Relaxed structures from a DFT study of the reaction AsH* → As* + H* (decomposition of an adsorbed fragment; the group's H moves to a surface Ge atom that is two bonds from its site) bridging the two atoms of one dimer (Ge and Ge) on otherwise clean Si(001)-2×1, with its top layer of Ge

They can include metastable forms, forms that only their symmetry keeps from distorting, and reference structures, such as a clean host or a free molecule. Many lattices were held, and may come from another functional. Learned potentials proposed many of the starting structures, and made any amorphous part.

A slab (1 As, 16 Ge, 33 H and 96 Si atoms), relaxed in r2SCAN+rVV10 with the first 64 atoms held:
146
Lattice="15.3748 0 0 0 15.3748 0 0 0 22.5" pbc="T T F"
H 1.922 0.789 6
H 5.766 0.789 6
H 9.609 0.789 6
H 13.453 0.789 6
H 1.922 3.055 6
H 5.766 3.055 6
H 9.609 3.055 6
H 13.453 3.055 6
H 1.922 4.633 6
H 5.766 4.633 6
H 9.609 4.633 6
H 13.453 4.633 6
H 1.922 6.899 6
H 5.766 6.899 6
H 9.609 6.899 6
H 13.453 6.899 6
H 1.922 8.476 6
H 5.766 8.476 6
H 9.609 8.476 6
H 13.453 8.476 6
H 1.922 10.742 6
H 5.766 10.742 6
H 9.609 10.742 6
H 13.453 10.742 6
H 1.922 12.32 6
H 5.766 12.32 6
H 9.609 12.32 6
H 13.453 12.32 6
H 1.922 14.586 6
H 5.766 14.586 6
H 9.609 14.586 6
H 13.453 14.586 6
Si 1.922 1.922 6.968
Si 5.766 1.922 6.968
Si 9.609 1.922 6.968
Si 13.453 1.922 6.968
Si 1.922 5.766 6.968
Si 5.766 5.766 6.968
Si 9.609 5.766 6.968
Si 13.453 5.766 6.968
Si 1.922 9.609 6.968
Si 5.766 9.609 6.968
Si 9.609 9.609 6.968
Si 13.453 9.609 6.968
Si 1.922 13.453 6.968
Si 5.766 13.453 6.968
Si 9.609 13.453 6.968
Si 13.453 13.453 6.968
Si 0 1.922 8.327
Si 3.844 1.922 8.327
Si 7.687 1.922 8.327
Si 11.531 1.922 8.327
Si 0 5.766 8.327
Si 3.844 5.766 8.327
Si 7.687 5.766 8.327
Si 11.531 5.766 8.327
Si 0 9.609 8.327
Si 3.844 9.609 8.327
Si 7.687 9.609 8.327
Si 11.531 9.609 8.327
Si 0 13.453 8.327
Si 3.844 13.453 8.327
Si 7.687 13.453 8.327
Si 11.531 13.453 8.327
Si 3.893 0 9.681
Si 7.674 0 9.683
Si 11.577 0 9.686
Si 15.358 0 9.685
Si 3.859 3.844 9.682
Si 7.635 3.841 9.677
Si 11.549 3.839 9.671
Si 15.329 3.843 9.679
Si 3.901 7.687 9.687
Si 7.676 7.687 9.689
Si 11.562 7.687 9.691
Si 15.358 7.687 9.687
Si 3.86 11.531 9.682
Si 7.636 11.534 9.677
Si 11.549 11.536 9.671
Si 15.328 11.532 9.679
Si 9.593 3.835 10.936
Si 9.593 11.538 10.936
Si 1.944 0.002 10.96
Si 1.901 3.843 10.96
Si 1.946 7.686 10.96
Si 9.621 7.688 10.993
Si 1.901 11.532 10.959
Si 9.628 15.373 10.97
Si 5.788 0 11.114
Si 13.471 0.001 11.121
Si 5.743 3.846 11.116
Si 13.431 3.837 11.105
Si 5.796 7.687 11.131
Si 13.463 7.687 11.116
Si 5.744 11.528 11.116
Si 13.43 11.539 11.105
Si 1.919 1.922 12.295
Si 9.597 1.93 12.29
Si 9.572 5.732 12.285
Si 1.925 5.764 12.295
Si 1.924 9.61 12.293
Si 9.573 9.642 12.289
Si 9.598 13.442 12.292
Si 1.918 13.454 12.293
Si 5.76 1.922 12.506
Si 13.449 1.926 12.513
Si 5.781 5.756 12.525
Si 13.467 5.756 12.5
Si 5.781 9.619 12.524
Si 13.467 9.619 12.499
Si 5.761 13.452 12.506
Si 13.448 13.45 12.514
Si 11.45 5.752 13.744
Si 11.451 9.632 13.746
Si 3.767 1.797 13.784
Si 11.445 1.792 13.782
Si 0.071 2.049 13.786
Si 7.751 2.052 13.787
Si 0.078 5.633 13.786
Si 7.783 5.624 13.797
Si 3.776 5.893 13.785
Si 3.775 9.482 13.782
Si 0.078 9.738 13.785
Si 7.783 9.752 13.799
Si 0.071 13.324 13.785
Si 7.751 13.319 13.789
Si 3.767 13.582 13.782
Si 11.446 13.587 13.783
Ge 0.933 -0.001 14.598
Ge 8.618 -0.001 14.583
Ge 2.908 3.847 14.6
Ge 0.936 7.686 14.594
Ge 2.907 11.53 14.592
Ge 10.518 3.782 14.664
Ge 10.522 11.6 14.671
Ge 8.29 7.685 14.862
Ge 10.818 7.69 14.925
Ge 3.317 0.001 15.396
Ge 10.999 0.002 15.388
Ge 0.523 3.841 15.4
Ge 8.128 3.833 15.438
Ge 3.32 7.689 15.396
Ge 0.524 11.531 15.397
Ge 8.131 11.54 15.441
As 9.521 7.598 17.002
H 9.515 9.125 17.08

A slab (1 As, 16 Ge, 33 H and 96 Si atoms), relaxed in r2SCAN+rVV10 with the first 64 atoms held:
146
Lattice="15.3748 0 0 0 15.3748 0 0 0 25" pbc="T T F"
H 1.922 0.789 6
H 5.766 0.789 6
H 9.609 0.789 6
H 13.453 0.789 6
H 1.922 3.055 6
H 5.766 3.055 6
H 9.609 3.055 6
H 13.453 3.055 6
H 1.922 4.633 6
H 5.766 4.633 6
H 9.609 4.633 6
H 13.453 4.633 6
H 1.922 6.899 6
H 5.766 6.899 6
H 9.609 6.899 6
H 13.453 6.899 6
H 1.922 8.476 6
H 5.766 8.476 6
H 9.609 8.476 6
H 13.453 8.476 6
H 1.922 10.742 6
H 5.766 10.742 6
H 9.609 10.742 6
H 13.453 10.742 6
H 1.922 12.32 6
H 5.766 12.32 6
H 9.609 12.32 6
H 13.453 12.32 6
H 1.922 14.586 6
H 5.766 14.586 6
H 9.609 14.586 6
H 13.453 14.586 6
Si 1.922 1.922 6.968
Si 5.766 1.922 6.968
Si 9.609 1.922 6.968
Si 13.453 1.922 6.968
Si 1.922 5.766 6.968
Si 5.766 5.766 6.968
Si 9.609 5.766 6.968
Si 13.453 5.766 6.968
Si 1.922 9.609 6.968
Si 5.766 9.609 6.968
Si 9.609 9.609 6.968
Si 13.453 9.609 6.968
Si 1.922 13.453 6.968
Si 5.766 13.453 6.968
Si 9.609 13.453 6.968
Si 13.453 13.453 6.968
Si 0 1.922 8.327
Si 3.844 1.922 8.327
Si 7.687 1.922 8.327
Si 11.531 1.922 8.327
Si 0 5.766 8.327
Si 3.844 5.766 8.327
Si 7.687 5.766 8.327
Si 11.531 5.766 8.327
Si 0 9.609 8.327
Si 3.844 9.609 8.327
Si 7.687 9.609 8.327
Si 11.531 9.609 8.327
Si 0 13.453 8.327
Si 3.844 13.453 8.327
Si 7.687 13.453 8.327
Si 11.531 13.453 8.327
Si 11.577 -0.001 9.685
Si 15.35 0.001 9.686
Si 3.859 3.844 9.683
Si 7.646 3.842 9.673
Si 11.558 3.841 9.671
Si 15.328 3.843 9.679
Si 3.892 7.688 9.685
Si 7.674 7.688 9.687
Si 11.559 7.685 9.695
Si 15.348 7.686 9.69
Si 3.865 11.531 9.685
Si 7.64 11.534 9.679
Si 11.552 11.537 9.673
Si 15.333 11.533 9.677
Si 3.888 15.373 9.679
Si 7.674 15.372 9.681
Si 9.6 3.838 10.934
Si 9.596 11.539 10.942
Si 1.939 0 10.956
Si 9.626 -0.001 10.967
Si 1.901 3.844 10.96
Si 1.939 7.688 10.958
Si 9.612 7.684 10.996
Si 1.905 11.53 10.959
Si 13.466 0.011 11.13
Si 5.754 3.846 11.105
Si 13.438 3.836 11.112
Si 5.79 7.697 11.12
Si 13.456 7.677 11.128
Si 5.752 11.528 11.122
Si 13.437 11.541 11.102
Si 5.786 15.366 11.105
Si 1.92 1.92 12.292
Si 9.681 1.933 12.273
Si 9.638 5.73 12.298
Si 1.918 5.767 12.293
Si 1.925 9.609 12.294
Si 9.58 9.64 12.286
Si 9.61 13.446 12.301
Si 1.922 13.454 12.29
Si 5.742 1.919 12.485
Si 13.428 1.931 12.531
Si 13.438 5.748 12.522
Si 5.75 5.76 12.503
Si 5.784 9.615 12.533
Si 13.471 9.623 12.491
Si 5.766 13.454 12.515
Si 13.455 13.452 12.511
Si 7.763 1.901 13.719
Si 11.461 9.63 13.737
Si 3.765 1.791 13.787
Si 11.436 1.942 13.825
Si 0.067 2.053 13.778
Si 0.068 5.633 13.782
Si 11.439 5.61 13.798
Si 7.759 5.751 13.764
Si 3.764 5.898 13.789
Si 3.775 9.48 13.787
Si 0.078 9.739 13.785
Si 7.793 9.748 13.799
Si 0.076 13.325 13.783
Si 7.758 13.303 13.803
Si 3.767 13.581 13.784
Si 11.463 13.596 13.796
Ge 0.932 0.005 14.593
Ge 2.906 3.844 14.595
Ge 0.929 7.683 14.595
Ge 2.906 11.529 14.595
Ge 8.736 15.305 14.602
Ge 8.778 3.818 14.682
Ge 10.537 11.6 14.663
Ge 8.344 7.725 14.914
Ge 10.874 7.652 14.873
Ge 11.094 0.059 15.366
Ge 0.525 3.841 15.394
Ge 11.157 3.8 15.42
Ge 3.316 7.691 15.404
Ge 0.524 11.533 15.398
Ge 8.145 11.528 15.442
Ge 3.317 15.372 15.401
As 9.651 7.777 16.999
H 9.659 6.25 17.074

A slab (1 As, 16 Ge, 33 H and 96 Si atoms), relaxed in r2SCAN+rVV10 with the first 64 atoms held:
146
Lattice="15.3748 0 0 0 15.3748 0 0 0 25" pbc="T T F"
H 1.922 0.789 6
H 5.766 0.789 6
H 9.609 0.789 6
H 13.453 0.789 6
H 1.922 3.055 6
H 5.766 3.055 6
H 9.609 3.055 6
H 13.453 3.055 6
H 1.922 4.633 6
H 5.766 4.633 6
H 9.609 4.633 6
H 13.453 4.633 6
H 1.922 6.899 6
H 5.766 6.899 6
H 9.609 6.899 6
H 13.453 6.899 6
H 1.922 8.476 6
H 5.766 8.476 6
H 9.609 8.476 6
H 13.453 8.476 6
H 1.922 10.742 6
H 5.766 10.742 6
H 9.609 10.742 6
H 13.453 10.742 6
H 1.922 12.32 6
H 5.766 12.32 6
H 9.609 12.32 6
H 13.453 12.32 6
H 1.922 14.586 6
H 5.766 14.586 6
H 9.609 14.586 6
H 13.453 14.586 6
Si 1.922 1.922 6.968
Si 5.766 1.922 6.968
Si 9.609 1.922 6.968
Si 13.453 1.922 6.968
Si 1.922 5.766 6.968
Si 5.766 5.766 6.968
Si 9.609 5.766 6.968
Si 13.453 5.766 6.968
Si 1.922 9.609 6.968
Si 5.766 9.609 6.968
Si 9.609 9.609 6.968
Si 13.453 9.609 6.968
Si 1.922 13.453 6.968
Si 5.766 13.453 6.968
Si 9.609 13.453 6.968
Si 13.453 13.453 6.968
Si 0 1.922 8.327
Si 3.844 1.922 8.327
Si 7.687 1.922 8.327
Si 11.531 1.922 8.327
Si 0 5.766 8.327
Si 3.844 5.766 8.327
Si 7.687 5.766 8.327
Si 11.531 5.766 8.327
Si 0 9.609 8.327
Si 3.844 9.609 8.327
Si 7.687 9.609 8.327
Si 11.531 9.609 8.327
Si 0 13.453 8.327
Si 3.844 13.453 8.327
Si 7.687 13.453 8.327
Si 11.531 13.453 8.327
Si 3.893 -0.001 9.681
Si 15.352 0.001 9.687
Si 3.854 3.839 9.674
Si 15.331 3.838 9.672
Si 7.65 3.853 9.699
Si 11.535 3.851 9.697
Si 3.893 7.687 9.681
Si 7.667 7.686 9.678
Si 11.566 7.686 9.685
Si 15.359 7.689 9.68
Si 3.862 11.53 9.68
Si 7.637 11.533 9.675
Si 11.555 11.533 9.668
Si 15.332 11.532 9.677
Si 7.677 15.371 9.685
Si 11.574 15.373 9.688
Si 9.598 11.557 10.931
Si 1.942 0.001 10.957
Si 9.627 0.018 10.975
Si 1.9 3.836 10.955
Si 9.59 3.866 11.02
Si 1.942 7.684 10.956
Si 9.614 7.677 10.97
Si 1.904 11.53 10.956
Si 13.467 0.007 11.126
Si 5.735 3.819 11.098
Si 13.442 3.812 11.095
Si 5.789 7.676 11.115
Si 13.467 7.679 11.105
Si 5.746 11.53 11.113
Si 13.436 11.542 11.103
Si 5.789 15.369 11.112
Si 9.574 9.63 12.234
Si 1.919 1.919 12.297
Si 9.626 1.924 12.32
Si 1.928 5.76 12.285
Si 1.926 9.607 12.288
Si 1.921 13.452 12.288
Si 9.603 13.453 12.299
Si 9.599 5.823 12.383
Si 5.777 1.908 12.506
Si 13.421 1.921 12.537
Si 5.752 5.733 12.481
Si 13.491 5.737 12.463
Si 5.772 9.607 12.504
Si 13.481 9.613 12.482
Si 5.769 13.449 12.51
Si 13.452 13.451 12.512
Si 11.44 9.663 13.689
Si 3.778 1.788 13.778
Si 11.417 1.876 13.816
Si 0.062 2.049 13.781
Si 7.764 2.058 13.789
Si 0.083 5.618 13.774
Si 7.708 5.561 13.794
Si 11.526 5.663 13.752
Si 3.772 5.877 13.77
Si 3.775 9.478 13.78
Si 0.082 9.737 13.787
Si 7.794 9.768 13.755
Si 0.076 13.325 13.781
Si 7.759 13.329 13.797
Si 3.77 13.579 13.779
Si 11.461 13.616 13.794
Ge 0.936 0.004 14.591
Ge 8.635 0.012 14.588
Ge 2.91 3.831 14.595
Ge 0.935 7.674 14.583
Ge 2.91 11.529 14.591
Ge 10.522 11.627 14.651
Ge 8.117 7.668 14.837
Ge 11.059 7.67 14.93
Ge 10.782 3.816 15.079
Ge 11.011 0.038 15.38
Ge 0.524 3.835 15.399
Ge 8.233 3.819 15.438
Ge 3.322 7.676 15.382
Ge 0.526 11.533 15.397
Ge 8.138 11.526 15.434
Ge 3.321 15.372 15.39
H 11.493 3.852 16.447
As 9.543 6.901 16.533

A slab (1 As, 16 Ge, 33 H and 96 Si atoms), relaxed in r2SCAN+rVV10 with the first 64 atoms held:
146
Lattice="15.3748 0 0 0 15.3748 0 0 0 25" pbc="T T F"
H 1.922 0.789 6
H 5.766 0.789 6
H 9.609 0.789 6
H 13.453 0.789 6
H 1.922 3.055 6
H 5.766 3.055 6
H 9.609 3.055 6
H 13.453 3.055 6
H 1.922 4.633 6
H 5.766 4.633 6
H 9.609 4.633 6
H 13.453 4.633 6
H 1.922 6.899 6
H 5.766 6.899 6
H 9.609 6.899 6
H 13.453 6.899 6
H 1.922 8.476 6
H 5.766 8.476 6
H 9.609 8.476 6
H 13.453 8.476 6
H 1.922 10.742 6
H 5.766 10.742 6
H 9.609 10.742 6
H 13.453 10.742 6
H 1.922 12.32 6
H 5.766 12.32 6
H 9.609 12.32 6
H 13.453 12.32 6
H 1.922 14.586 6
H 5.766 14.586 6
H 9.609 14.586 6
H 13.453 14.586 6
Si 1.922 1.922 6.968
Si 5.766 1.922 6.968
Si 9.609 1.922 6.968
Si 13.453 1.922 6.968
Si 1.922 5.766 6.968
Si 5.766 5.766 6.968
Si 9.609 5.766 6.968
Si 13.453 5.766 6.968
Si 1.922 9.609 6.968
Si 5.766 9.609 6.968
Si 9.609 9.609 6.968
Si 13.453 9.609 6.968
Si 1.922 13.453 6.968
Si 5.766 13.453 6.968
Si 9.609 13.453 6.968
Si 13.453 13.453 6.968
Si 0 1.922 8.327
Si 3.844 1.922 8.327
Si 7.687 1.922 8.327
Si 11.531 1.922 8.327
Si 0 5.766 8.327
Si 3.844 5.766 8.327
Si 7.687 5.766 8.327
Si 11.531 5.766 8.327
Si 0 9.609 8.327
Si 3.844 9.609 8.327
Si 7.687 9.609 8.327
Si 11.531 9.609 8.327
Si 0 13.453 8.327
Si 3.844 13.453 8.327
Si 7.687 13.453 8.327
Si 11.531 13.453 8.327
Si 3.894 0.004 9.681
Si 11.575 -0.001 9.69
Si 15.353 0.001 9.689
Si 3.859 3.845 9.684
Si 7.636 3.843 9.678
Si 11.549 3.84 9.678
Si 15.325 3.843 9.681
Si 3.894 7.687 9.682
Si 7.668 7.689 9.679
Si 11.568 7.688 9.686
Si 15.359 7.685 9.681
Si 3.856 11.536 9.67
Si 7.649 11.524 9.693
Si 11.541 11.524 9.689
Si 15.338 11.538 9.667
Si 7.68 15.371 9.688
Si 9.589 3.808 10.945
Si 1.943 0.007 10.958
Si 1.898 3.845 10.96
Si 1.942 7.686 10.957
Si 9.615 7.661 10.969
Si 1.904 11.539 10.953
Si 9.595 11.499 11.003
Si 9.632 15.364 10.982
Si 5.788 0.021 11.109
Si 13.468 0.016 11.129
Si 5.745 3.849 11.116
Si 13.433 3.835 11.114
Si 5.79 7.693 11.116
Si 13.468 7.681 11.109
Si 5.735 11.56 11.095
Si 13.446 11.566 11.084
Si 1.92 1.926 12.299
Si 9.623 1.908 12.311
Si 9.594 5.733 12.263
Si 1.925 5.768 12.296
Si 1.927 9.615 12.279
Si 9.604 13.43 12.322
Si 1.92 13.458 12.289
Si 9.581 9.543 12.353
Si 13.517 9.642 12.44
Si 5.781 1.934 12.516
Si 13.425 1.931 12.538
Si 5.788 5.77 12.515
Si 13.456 5.76 12.507
Si 5.739 9.644 12.472
Si 5.758 13.477 12.494
Si 13.45 13.461 12.517
Si 11.421 5.644 13.727
Si 11.547 9.653 13.715
Si 3.777 1.804 13.779
Si 11.417 1.876 13.804
Si 0.064 2.059 13.786
Si 7.77 2.106 13.8
Si 0.074 5.632 13.791
Si 7.808 5.586 13.773
Si 3.782 5.896 13.78
Si 3.767 9.497 13.77
Si 0.092 9.751 13.775
Si 7.698 9.798 13.783
Si 0.076 13.334 13.781
Si 7.739 13.374 13.779
Si 3.77 13.598 13.778
Si 11.463 13.606 13.817
Ge 0.937 0.012 14.592
Ge 8.628 0.048 14.58
Ge 2.913 3.85 14.597
Ge 0.936 7.689 14.583
Ge 2.908 11.548 14.587
Ge 10.531 11.599 14.66
Ge 8.121 7.699 14.845
Ge 11.075 7.675 14.922
Ge 10.762 3.796 15.078
Ge 3.321 0.012 15.394
Ge 11.003 0.046 15.374
Ge 0.528 3.843 15.408
Ge 3.323 7.699 15.384
Ge 0.526 11.541 15.396
Ge 8.132 11.585 15.419
Ge 8.219 3.857 15.458
H 11.518 3.859 16.422
As 9.572 8.53 16.496

A slab (1 As, 16 Ge, 33 H and 96 Si atoms), relaxed in r2SCAN+rVV10 with the first 64 atoms held:
146
Lattice="15.3748 0 0 0 15.3748 0 0 0 25" pbc="T T F"
H 1.922 0.789 6
H 5.766 0.789 6
H 9.609 0.789 6
H 13.453 0.789 6
H 1.922 3.055 6
H 5.766 3.055 6
H 9.609 3.055 6
H 13.453 3.055 6
H 1.922 4.633 6
H 5.766 4.633 6
H 9.609 4.633 6
H 13.453 4.633 6
H 1.922 6.899 6
H 5.766 6.899 6
H 9.609 6.899 6
H 13.453 6.899 6
H 1.922 8.476 6
H 5.766 8.476 6
H 9.609 8.476 6
H 13.453 8.476 6
H 1.922 10.742 6
H 5.766 10.742 6
H 9.609 10.742 6
H 13.453 10.742 6
H 1.922 12.32 6
H 5.766 12.32 6
H 9.609 12.32 6
H 13.453 12.32 6
H 1.922 14.586 6
H 5.766 14.586 6
H 9.609 14.586 6
H 13.453 14.586 6
Si 1.922 1.922 6.968
Si 5.766 1.922 6.968
Si 9.609 1.922 6.968
Si 13.453 1.922 6.968
Si 1.922 5.766 6.968
Si 5.766 5.766 6.968
Si 9.609 5.766 6.968
Si 13.453 5.766 6.968
Si 1.922 9.609 6.968
Si 5.766 9.609 6.968
Si 9.609 9.609 6.968
Si 13.453 9.609 6.968
Si 1.922 13.453 6.968
Si 5.766 13.453 6.968
Si 9.609 13.453 6.968
Si 13.453 13.453 6.968
Si 0 1.922 8.327
Si 3.844 1.922 8.327
Si 7.687 1.922 8.327
Si 11.531 1.922 8.327
Si 0 5.766 8.327
Si 3.844 5.766 8.327
Si 7.687 5.766 8.327
Si 11.531 5.766 8.327
Si 0 9.609 8.327
Si 3.844 9.609 8.327
Si 7.687 9.609 8.327
Si 11.531 9.609 8.327
Si 0 13.453 8.327
Si 3.844 13.453 8.327
Si 7.687 13.453 8.327
Si 11.531 13.453 8.327
Si 7.684 0.004 9.689
Si 11.577 0.001 9.691
Si 3.856 3.839 9.672
Si 7.648 3.849 9.693
Si 11.539 3.849 9.689
Si 15.338 3.836 9.667
Si 3.893 7.688 9.681
Si 7.671 7.686 9.681
Si 11.569 7.686 9.687
Si 15.356 7.691 9.682
Si 3.861 11.529 9.686
Si 7.641 11.53 9.677
Si 11.557 11.533 9.675
Si 15.329 11.532 9.679
Si 3.89 15.373 9.678
Si 15.35 15.373 9.69
Si 9.595 11.554 10.936
Si 9.636 0.007 10.987
Si 1.904 3.837 10.954
Si 9.593 3.871 11.004
Si 1.942 7.689 10.956
Si 9.619 7.71 10.975
Si 1.9 11.531 10.959
Si 1.941 15.37 10.957
Si 5.736 3.817 11.098
Si 13.447 3.809 11.083
Si 5.789 7.679 11.114
Si 13.465 7.699 11.113
Si 5.752 11.523 11.115
Si 13.44 11.543 11.111
Si 5.786 15.362 11.102
Si 13.466 15.355 11.136
Si 1.92 1.918 12.29
Si 9.608 1.941 12.331
Si 1.928 5.762 12.28
Si 1.924 9.607 12.293
Si 9.63 9.639 12.271
Si 9.662 13.449 12.296
Si 1.92 13.451 12.297
Si 13.519 5.734 12.436
Si 9.581 5.824 12.352
Si 5.759 1.898 12.498
Si 13.451 1.915 12.517
Si 5.739 5.733 12.477
Si 5.776 9.601 12.516
Si 13.441 9.624 12.507
Si 5.765 13.447 12.502
Si 13.411 13.441 12.545
Si 11.551 5.733 13.712
Si 7.781 13.371 13.741
Si 3.769 1.78 13.78
Si 11.469 1.778 13.827
Si 0.076 2.04 13.783
Si 7.737 2.026 13.792
Si 0.092 5.624 13.775
Si 7.7 5.581 13.783
Si 3.766 5.882 13.772
Si 3.775 9.48 13.783
Si 0.067 9.745 13.78
Si 7.814 9.7 13.752
Si 11.43 9.849 13.761
Si 0.061 13.314 13.78
Si 11.418 13.39 13.834
Si 3.773 13.575 13.782
Ge 8.677 0.008 14.597
Ge 2.908 3.831 14.588
Ge 0.929 7.689 14.581
Ge 2.908 11.528 14.597
Ge 0.933 15.359 14.592
Ge 10.537 3.791 14.668
Ge 8.13 7.637 14.906
Ge 11.087 7.756 14.856
Ge 8.52 11.542 15.108
Ge 0.525 3.834 15.397
Ge 8.136 3.81 15.429
Ge 3.316 7.678 15.386
Ge 0.523 11.53 15.4
Ge 11.062 11.57 15.449
Ge 11.043 15.298 15.351
Ge 3.318 15.367 15.396
H 7.703 11.54 16.418
As 9.672 6.839 16.486
